Relaxed structures from a DFT study of randomly placed B atoms on Si sites in CoSi2 (Fm-3m); 5.8 per 100 lattice sites, or 9% of the Si sites

They can include metastable forms, forms that only their symmetry keeps from distorting, and reference structures, such as a clean host or a free molecule. Many lattices were held, and may come from another functional. Learned potentials proposed many of the starting structures, and made any amorphous part.

A periodic cell (12 B, 69 Co and 126 Si atoms), relaxed in PBEsol with the lattice free:
207
Lattice="5.3054 -7.8435 7.9218 -10.6 -7.9184 -2.7233 7.7829 -7.8438 -10.4456" pbc="T T T"
Si -1.592 -14.333 -11.802
Co 2.593 -12.888 -10.745
Co -0.157 -15.615 -10.563
Co 5.251 -10.437 -10.556
Co -2.908 -12.781 -10.246
Si 1.271 -14.336 -9.278
Si -1.419 -17.002 -9.228
Si 1.161 -16.952 -9.205
Si -4.146 -14.38 -9.164
Si -1.497 -14.312 -9.212
Si 3.83 -14.295 -9.23
B -1.304 -11.985 -9.156
Si 1.215 -11.77 -9.218
Si 3.922 -11.76 -9.246
Si 6.574 -9.189 -9.154
Si 3.938 -9.186 -9.137
B -4.407 -12.144 -8.985
Co -2.924 -10.845 -8.395
Co -0.13 -18.344 -7.878
Co -2.786 -15.73 -7.919
Co 2.569 -15.677 -7.927
Co -0.085 -13.08 -7.943
Co 5.244 -13.094 -7.869
Co 8.089 -10.578 -7.949
Co 2.588 -10.49 -7.868
Co -5.577 -13.225 -7.803
Co 5.275 -7.89 -7.804
B -1.709 -9.593 -7.012
Si -1.521 -11.773 -6.803
Si 3.893 -17.07 -6.657
Si -4.177 -11.869 -6.718
Si -3.83 -9.36 -6.736
Si 1.189 -19.681 -6.604
Si -1.441 -17.027 -6.575
Si 1.225 -17.008 -6.608
Si 6.575 -14.488 -6.583
Si -1.394 -14.441 -6.599
Si 1.214 -14.405 -6.579
Si 1.185 -11.775 -6.578
Si -4.145 -14.516 -6.543
Si 3.902 -14.421 -6.535
Si 6.609 -11.851 -6.529
Si -6.874 -11.819 -6.545
Si 3.909 -11.799 -6.543
Si 1.376 -9.172 -6.53
Si 3.945 -9.207 -6.482
Si 6.625 -9.242 -6.545
Si 3.852 -6.611 -6.522
Si 9.139 -11.78 -6.373
Si 1.206 -6.541 -6.441
Co -0.35 -10.225 -5.552
Co -2.255 -8.142 -5.598
Co -5.492 -10.27 -5.508
Co -2.773 -13.087 -5.366
Co 2.54 -18.337 -5.32
Co 5.256 -15.849 -5.271
Co 7.986 -13.328 -5.27
Co -0.096 -15.759 -5.231
Co 2.529 -13.073 -5.238
Co 5.288 -10.545 -5.184
Co 2.548 -7.866 -5.153
B -3.615 -6.903 -4.259
Si -3.933 -9.107 -4.161
Si -1.407 -11.805 -4.091
Si -4.096 -11.731 -4.098
Si -9.265 -9.251 -4.105
Si 1.19 -19.67 -4.025
Si -3.979 -14.494 -3.958
Si -1.437 -14.423 -3.972
Si 11.658 -14.413 -4.014
Si -6.631 -11.785 -4.006
Si 1.153 -11.746 -3.999
Si -1.43 -6.521 -3.969
Si 1.227 -22.232 -3.861
Si 6.262 -19.667 -3.9
Si 3.757 -19.638 -3.898
Si 6.5 -17.171 -3.865
Si 1.22 -17.073 -3.902
Si 9.1 -17.113 -3.877
Si 3.825 -17.038 -3.917
Si 3.874 -14.456 -3.938
Si 6.511 -14.486 -3.893
Si 1.242 -14.443 -3.939
Si 6.598 -11.894 -3.886
Si 3.88 -11.82 -3.861
Si 9.185 -11.834 -3.852
Si -6.659 -9.206 -3.911
Si -1.342 -9.173 -3.852
Si 1.186 -9.192 -3.937
Si -1.325 -17.14 -3.848
Si 3.894 -9.231 -3.848
Si 6.551 -9.195 -3.83
Si 1.25 -6.446 -3.828
Si 9.106 -14.459 -3.702
Si 3.85 -6.651 -3.749
B 1.46 -4.177 -3.616
Co -3.084 -5.18 -2.955
Co -5.119 -7.641 -2.91
Co -2.749 -10.47 -2.763
Co -5.258 -13.109 -2.673
Co -0.095 -13.125 -2.642
Co -8.07 -10.586 -2.564
Co 2.424 -10.493 -2.555
Co -0.09 -7.863 -2.576
Co 5.021 -18.393 -2.504
Co -2.612 -15.774 -2.517
Co 7.76 -15.843 -2.5
Co 2.507 -15.722 -2.52
Co 5.194 -13.184 -2.544
Co 10.498 -13.128 -2.531
Co 7.928 -10.498 -2.517
Co 0.071 -18.543 -2.398
Co 5.186 -7.942 -2.431
Co 2.604 -5.293 -2.395
Si -1.431 -11.778 -1.508
Si -1.481 -6.464 -1.46
Si -1.471 -3.984 -1.53
Si -6.472 -11.69 -1.449
Si -9.265 -9.057 -1.447
Si -6.578 -9.064 -1.433
Si -3.979 -9.07 -1.448
Si -6.605 -6.503 -1.44
Si 1.097 -16.942 -1.252
Si -3.905 -14.326 -1.318
Si -3.916 -11.79 -1.338
Si 3.839 -11.802 -1.275
Si 6.523 -11.814 -1.29
Si -1.428 -9.256 -1.304
Si -3.932 -6.541 -1.344
Si 1.219 -3.869 -1.331
Si 6.389 -17.067 -1.165
Si 3.82 -17.044 -1.196
Si -1.336 -14.457 -1.151
Si 6.435 -14.524 -1.156
Si 9.163 -14.474 -1.2
Si 1.197 -14.402 -1.196
Si 3.86 -14.447 -1.191
Si 1.177 -11.846 -1.22
Si 9.207 -11.816 -1.154
Si 3.716 -9.178 -1.203
Si 6.663 -9.151 -1.195
Si 1.292 -6.704 -1.192
B -3.704 -3.842 -1.171
Si -1.488 -17.221 -1.122
Si 1.078 -9.286 -1.118
Si 3.908 -6.597 -1.123
Co -0.126 -5.242 -0.168
Co -5.264 -10.371 -0.115
Co 5.198 -10.411 -0.006
Co -2.607 -7.827 -0.027
Co 7.81 -13.165 0.06
Co 2.517 -13.097 0.154
Co -0.416 -10.798 0.245
Co -2.306 -12.75 0.295
Co -0.276 -15.984 0.401
Co 4.966 -15.901 0.431
Co 2.271 -8.111 0.428
B 1.022 -4.026 0.959
B -1.728 -17.391 1.116
Si -6.641 -11.712 1.146
B 0.939 -9.489 1.132
Si -3.785 -14.346 1.232
Si 6.482 -11.786 1.22
Si -4.078 -11.73 1.226
Si 3.85 -11.637 1.332
Si -3.89 -9.179 1.251
Si -1.221 -9.029 1.327
Si -1.265 -6.569 1.291
Si 3.827 -6.412 1.327
Si 1.223 -6.294 1.33
Si -1.223 -3.885 1.258
Si 6.532 -9.137 1.391
Si 4.066 -9.01 1.37
Si 1.372 -14.57 1.486
Si -1.161 -14.244 1.497
Si 4.024 -14.135 1.458
Si 9.105 -11.863 1.465
Si 1.185 -11.784 1.504
B -0.953 -12.131 1.758
Co -2.396 -10.678 2.344
Co 2.419 -4.732 2.31
Co -5.365 -13.168 2.408
Co 2.421 -10.122 2.427
Co -2.458 -15.849 2.45
Co 0.379 -7.949 2.663
Co 5.272 -7.596 2.706
Co 5.308 -12.746 2.892
Co 7.496 -10.677 2.855
Co 0.345 -13.268 3.111
B 1.44 -6.173 3.594
B 1.484 -11.58 3.714
Si -4.003 -14.449 3.762
Si -3.981 -11.816 3.765
Si 3.689 -6.303 3.81
Si -1.301 -11.89 3.918
Si 3.632 -11.597 3.865
Si -1.237 -9.324 3.882
Si 3.878 -8.972 3.906
Si -1.466 -14.454 3.956
Si 6.582 -8.989 3.968
Si 1.197 -9.456 4.126
Co 2.187 -7.593 4.896
Co 5.277 -10.534 5.021
Co -5.314 -15.707 5.086
Co -2.783 -13.116 5.158
Co 0.263 -11.031 5.388
Si 4.004 -9.127 6.468

A periodic cell (12 B, 69 Co and 126 Si atoms), relaxed in PBEsol with the lattice free:
207
Lattice="7.8359 7.8382 -5.3329 -10.527 7.9815 -2.57 -0.1607 7.8561 13.1182" pbc="T T T"
Si -4.02 14.533 -6.691
Si -1.348 14.407 -6.613
Co 0.298 10.896 -5.701
Co -2.784 13.225 -5.306
Co 4.916 10.181 -5.149
Si 1.342 9.359 -4.234
Si 6.677 9.104 -4.15
Si -1.389 11.908 -4.055
Si -4.069 14.607 -4.054
Si -1.224 9.342 -4.015
Si -6.659 11.91 -3.952
Si -4.052 11.852 -3.974
Si 1.217 14.406 -4.05
Si -1.456 14.55 -3.965
Si -4.012 9.228 -3.945
Si 3.694 11.667 -3.925
Si 1.151 11.87 -3.859
Si -6.715 9.278 -3.821
B 3.539 9.475 -3.71
Co 4.995 8.113 -3.095
Co 2.585 5.294 -2.709
Co -2.647 10.543 -2.716
Co -5.33 13.242 -2.682
Co -0.139 13.229 -2.658
Co -2.765 15.941 -2.685
Co -5.346 7.909 -2.621
Co 0.249 8.278 -2.548
Co -7.965 10.718 -2.52
Co 2.15 10.381 -2.43
Si 3.943 6.626 -1.455
Si 3.785 9.185 -1.524
Si -1.499 9.167 -1.352
Si 6.37 9.189 -1.447
Si -4.016 11.853 -1.385
Si -4.009 14.564 -1.411
Si -1.444 14.556 -1.36
Si 1.272 4.081 -1.303
Si -4.064 6.51 -1.287
Si -6.612 6.655 -1.264
Si -1.256 6.67 -1.339
Si 1.391 6.728 -1.255
Si -4.006 9.23 -1.33
Si -9.218 9.297 -1.274
Si -6.627 9.287 -1.292
Si -1.426 11.89 -1.348
Si 1.171 12.021 -1.281
Si 1.192 14.504 -1.291
Si -1.388 17.19 -1.28
Si -3.816 17.335 -1.264
Si -1.389 3.989 -1.226
Si 3.76 11.748 -1.237
Si -6.615 11.952 -1.238
B 1.55 8.984 -1.04
Co -5.496 16.162 -0.433
Co 0.08 10.346 -0.319
Co -5.533 4.953 -0.213
Co -2.722 7.825 0.011
Co -7.937 7.948 0.017
Co -5.3 10.561 0.01
Co -2.764 13.225 -0.05
Co -0.138 15.813 0.032
Co -0.005 5.391 0.071
Co 2.517 13.152 0.089
Co 2.927 8.009 0.157
Co 4.925 10.196 0.193
Co -7.813 13.392 0.331
Co -2.565 18.685 0.288
B -6.378 14.842 0.902
Si 1.301 9.184 1.131
Si -4.183 14.626 1.085
Si -1.373 9.239 1.241
Si -1.41 11.85 1.191
Si -4.134 17.163 1.239
Si -1.423 3.938 1.294
Si 3.928 6.43 1.329
Si -4.064 6.465 1.274
Si -4.02 9.181 1.291
Si -9.224 9.337 1.346
Si -6.635 11.777 1.331
Si 1.124 11.789 1.298
Si 6.392 11.781 1.308
Si -4.107 12.011 1.295
Si -1.501 14.499 1.313
Si -1.508 17.014 1.345
Si 1.138 17.179 1.254
Si 1.304 4.056 1.421
Si -1.374 6.627 1.428
Si 1.35 6.659 1.407
Si -6.636 9.249 1.361
Si 3.664 11.659 1.415
Si -9.296 11.929 1.397
Si 3.808 14.528 1.351
Si 1.243 14.56 1.353
B 3.509 9.456 1.591
Co -5.71 13.572 2.337
Co -2.485 20.477 2.443
Co -2.759 10.605 2.534
Co -0.56 18.702 2.529
Co -0.072 2.646 2.602
Co -5.321 7.852 2.62
Co 5.041 13.045 2.634
Co -0.133 13.209 2.563
Co -2.942 15.792 2.619
Co -2.759 5.173 2.675
Co 0.066 8.153 2.748
Co -7.938 10.644 2.733
Co 2.584 16.084 2.739
Co -5.574 18.234 2.679
Co 2.092 10.301 2.876
Si 0.902 17.209 3.728
Si 3.72 9.035 3.768
Si -4.093 11.901 3.832
Si 6.619 14.247 3.844
Si -6.643 9.213 3.937
Si -4.059 9.236 3.916
Si -1.558 9.23 3.868
Si 6.223 11.67 3.949
Si -1.39 11.822 3.908
Si 1.12 11.998 3.941
Si -6.624 12.107 3.904
B -6.582 14.398 3.948
Si -4.237 14.431 3.946
Si -1.489 14.511 3.892
Si 1.196 14.547 3.911
Si 3.794 14.486 3.903
Si -1.592 17.156 3.929
Si -4.131 19.575 3.894
Si -1.44 3.877 4.041
Si -4.026 6.571 4.013
Si -1.408 6.582 3.967
Si 1.12 6.586 3.979
Si 3.672 11.721 3.977
B 1.547 8.77 4.139
Si -9.155 12 4.134
Si -6.752 16.821 4.07
Si -4.268 16.952 4.06
B -1.767 19.449 4.065
Co 2.757 18.14 4.632
Co 0.166 10.212 4.905
Co 2.929 7.353 5.024
Co 5.349 15.548 5.147
Co -5.411 10.635 5.196
Co -2.745 13.124 5.195
Co -0.136 15.868 5.192
Co -2.695 7.928 5.293
Co 2.459 13.164 5.273
Co -2.944 18.316 5.294
Co -0.097 5.238 5.355
Co -7.569 13.546 5.445
Co 0.014 20.667 5.445
Co -5.754 15.343 5.569
B 1.534 19.344 5.996
Si 3.904 16.946 6.157
Si 1.338 8.924 6.268
B -8.939 12.211 6.338
Si 1.349 17.169 6.316
Si 6.507 14.086 6.39
Si -4.052 9.286 6.464
Si 1.138 11.724 6.529
Si -1.452 11.799 6.541
Si -4.08 11.884 6.543
Si 3.859 14.418 6.5
Si -1.406 14.502 6.505
Si -1.42 17.155 6.548
Si -1.698 19.714 6.483
Si 1.401 6.498 6.592
Si -1.307 9.207 6.579
Si 3.662 11.606 6.552
Si -6.785 11.815 6.555
Si -3.923 14.466 6.572
Si 1.231 14.576 6.572
Si -4.266 16.973 6.603
Si -4.259 19.645 6.589
Si -1.396 6.598 6.654
Si -9.246 14.347 6.67
Si -7.002 16.917 6.747
B -7.066 14.754 7.012
Co 5.061 12.942 7.744
Co -5.572 13.382 7.652
Co -0.105 13.179 7.837
Co 2.269 10.159 7.883
Co -2.692 15.824 7.89
Co 2.776 16.017 7.879
Co -5.581 18.329 7.88
Co 0.17 7.944 7.958
Co -2.849 10.46 7.955
Co -8.425 15.746 8.186
Si -4.074 12.06 9.013
Si 3.766 14.278 9.022
Si 3.668 11.66 9.104
Si -6.64 11.868 9.131
Si 1.212 14.597 9.141
Si -1.359 9.163 9.157
Si 1.125 11.715 9.158
Si -1.469 11.89 9.169
Si -6.824 14.441 9.231
Si -4.102 14.547 9.173
Si -1.38 14.54 9.239
B -3.64 8.916 9.298
Si -9.289 13.968 9.335
B 1.075 9.348 9.447
Co -10.511 15.676 10.309
Co -0.234 10.576 10.53
Co -2.797 13.19 10.506
Si -4.128 11.687 11.688
Si -1.456 9.208 11.832
Si 1.1 9.391 11.816

A periodic cell (12 B, 69 Co and 126 Si atoms), relaxed in PBEsol with the lattice free:
207
Lattice="10.4612 -2.5799 7.8628 2.7634 13.1345 -0.1191 -5.2987 2.4623 13.1565" pbc="T T T"
B 1.679 6.907 0.993
Si 1.503 9.153 1.226
Si 1.396 1.188 1.335
B 3.948 11.655 1.31
Si 1.32 3.755 1.447
Co 2.724 -0.254 2.342
Co 2.36 5.498 2.416
Co 2.82 10.486 2.587
Co 0.211 2.328 2.931
B 1.644 0.954 3.581
Si 6.739 9.243 3.611
Si 3.924 1.24 3.739
Si 4.211 11.817 3.704
Si 3.888 3.92 3.781
Si 3.939 6.639 3.764
Si 6.571 6.69 3.848
Si 1.449 9.128 3.837
Si 1.421 11.793 3.793
Si 6.764 11.756 3.771
Si 1.275 4.091 3.928
Si 4.106 9.224 3.998
Si 1.357 6.605 4.101
Co 2.392 2.444 4.919
Co 2.983 13.312 4.857
Co 5.205 5.276 5.091
Co 0.061 10.438 5.104
Co 5.264 0.072 5.161
Co -0.016 5.287 5.336
Co 2.758 7.903 5.339
Co 7.827 8.252 5.309
Co 7.903 2.714 5.362
Co 5.801 10.252 5.367
Si 6.561 6.655 6.349
Si 9.575 9.337 6.292
Si 1.526 11.84 6.301
Si 4.179 11.815 6.287
Si 3.885 1.378 6.442
Si 3.849 3.896 6.397
Si 6.74 12.003 6.401
Si 6.653 -1.264 6.47
Si -1.303 1.233 6.505
Si 1.321 9.193 6.548
Si 1.274 1.329 6.597
Si 6.558 1.339 6.586
Si 1.262 3.835 6.552
Si -1.364 3.9 6.6
Si 6.497 4.047 6.603
Si 3.971 6.477 6.636
Si 1.322 6.612 6.646
Si 9.093 6.711 6.565
Si 4.32 9.03 6.567
Si 9.26 1.479 6.743
Si -1.302 6.587 6.687
Si 9.093 4.067 6.77
B 6.456 8.876 6.759
Co 7.863 10.329 7.363
Co 2.88 10.464 7.543
Co 10.706 7.971 7.695
Co 0.153 13.047 7.716
Co 2.617 0.057 7.835
Co 7.982 -0.038 7.904
Co -0.099 2.543 7.945
Co 5.153 2.679 7.863
Co 2.596 5.127 7.864
Co 7.612 5.621 8.084
Co 5.532 7.559 8.088
Co 0.105 8.085 8.108
Co 10.651 2.891 8.32
B 1.674 9.38 8.773
Si 9.203 9.163 8.944
Si 9.25 11.761 8.931
Si 12.112 9.206 8.989
Si 6.649 9.258 8.954
Si -0.999 11.625 8.988
Si 1.529 11.63 8.97
Si 4.087 11.802 8.961
Si 6.662 11.764 8.966
Si 1.211 6.392 9.145
Si 9.451 6.585 9.06
Si 3.922 9.083 9.064
Si 9.306 -1.391 9.187
Si 1.256 1.235 9.248
Si 3.847 1.35 9.225
Si 6.527 1.305 9.152
Si 8.94 4.07 9.238
Si 3.894 6.483 9.218
Si -1.375 6.587 9.214
Si -1.54 9.185 9.165
Si -1.372 1.165 9.252
Si 9.22 1.27 9.326
Si -1.47 3.756 9.291
Si 1.231 3.855 9.252
Si 3.792 3.855 9.322
Si 6.405 4.013 9.259
B 6.237 6.245 9.496
Co 7.768 7.647 10.112
Co 0.304 10.086 10.146
Co 10.566 10.435 10.238
Co 10.719 5.021 10.253
Co 2.329 7.974 10.252
Co 5.27 10.466 10.314
Co 5.192 -0.066 10.414
Co 2.769 12.901 10.413
Co 7.815 2.628 10.51
Co -0.142 5.176 10.461
Co -2.718 7.879 10.561
Co 5.047 5.187 10.688
Co -2.812 2.269 10.816
Co 2.393 2.624 10.751
B -1.464 13.971 11.32
Si 9.197 9.096 11.537
B 1.074 4.076 11.594
Si 9.239 6.489 11.648
Si 6.553 9.05 11.594
Si 3.927 9.2 11.625
Si 1.354 11.702 11.626
Si 6.598 11.722 11.605
Si 9.233 11.747 11.642
Si -1.166 11.762 11.586
Si 6.592 6.491 11.693
Si -1.21 9.13 11.708
B 4.172 11.665 11.74
Si 8.976 -1.346 11.786
Si 1.335 0.974 11.824
Si 3.892 1.209 11.8
Si -1.098 1.261 11.822
Si 6.479 1.273 11.791
Si -1.257 3.808 11.842
Si 9.178 3.959 11.807
Si 1.187 6.411 11.786
Si -1.394 6.496 11.841
Si 3.613 6.508 11.786
Si 9.135 1.288 11.879
Si -3.876 3.892 11.927
Si 6.511 3.898 11.895
Si 1.341 9.104 11.887
Si 3.786 3.874 11.966
Si -3.917 6.594 12.04
Co -0.094 13.434 12.848
Co -2.104 15.265 12.85
Co 5.114 7.725 12.935
Co 7.913 10.386 12.921
Co -2.469 10.524 12.925
Co 0.482 2.776 13.038
Co 2.697 10.496 13.01
Co 5.361 12.904 13.015
Co 7.905 5.314 13.143
Co -0.006 7.809 13.135
Co 7.741 -0.031 13.16
Co 5.168 2.558 13.159
Co -2.596 5.111 13.242
Co 2.128 4.81 13.275
Si 6.543 9.062 14.12
Si 1.705 14.347 14.133
Si 1.312 11.818 14.218
Si -1.196 11.889 14.207
Si 3.932 1.132 14.336
Si 9.2 9.158 14.315
Si 4.146 11.579 14.328
Si 9.197 11.787 14.336
Si -1.222 3.703 14.363
Si 6.531 3.911 14.432
Si 3.819 6.412 14.369
Si 6.484 6.561 14.446
Si -1.397 9.148 14.357
Si 3.945 9.082 14.366
Si 1.35 9.168 14.384
Si 6.669 11.662 14.372
Si 1.438 1.249 14.477
Si 6.47 1.26 14.539
Si -1.337 6.519 14.458
Si 1.288 6.561 14.467
Si 9.159 6.665 14.453
Si 3.792 3.787 14.556
B 1.571 3.493 14.76
Co 2.816 12.966 15.517
Co 0.138 4.992 15.589
Co -0.018 10.496 15.598
Co 5.158 5.189 15.732
Co 2.619 7.839 15.741
Co 7.795 2.601 15.823
Co 5.489 10.121 15.784
Co 7.595 8.148 15.903
Co 4.969 0.112 16.011
Co 2.868 2.216 16.007
Si 6.646 11.609 16.885
Si 4.088 11.67 16.923
Si 1.403 3.772 17.038
Si 1.302 6.402 17.041
Si 9.218 11.708 16.973
Si 1.217 1.159 17.054
Si 6.495 3.944 17.118
Si 3.832 6.454 17.082
Si 6.38 6.594 17.095
Si 3.917 9.122 17.114
Si 6.475 1.274 17.216
Si 3.957 3.814 17.203
B 6.223 8.818 17.291
B 4.22 1.516 17.419
Co 7.824 10.089 17.932
Co 5.606 13.182 18.02
Co 5.022 7.745 18.518
Co 5.319 2.683 18.596
Si 6.812 11.636 19.44
Si 6.553 9.067 19.471
Si 4.043 1.169 19.694
Si 6.456 6.541 19.84
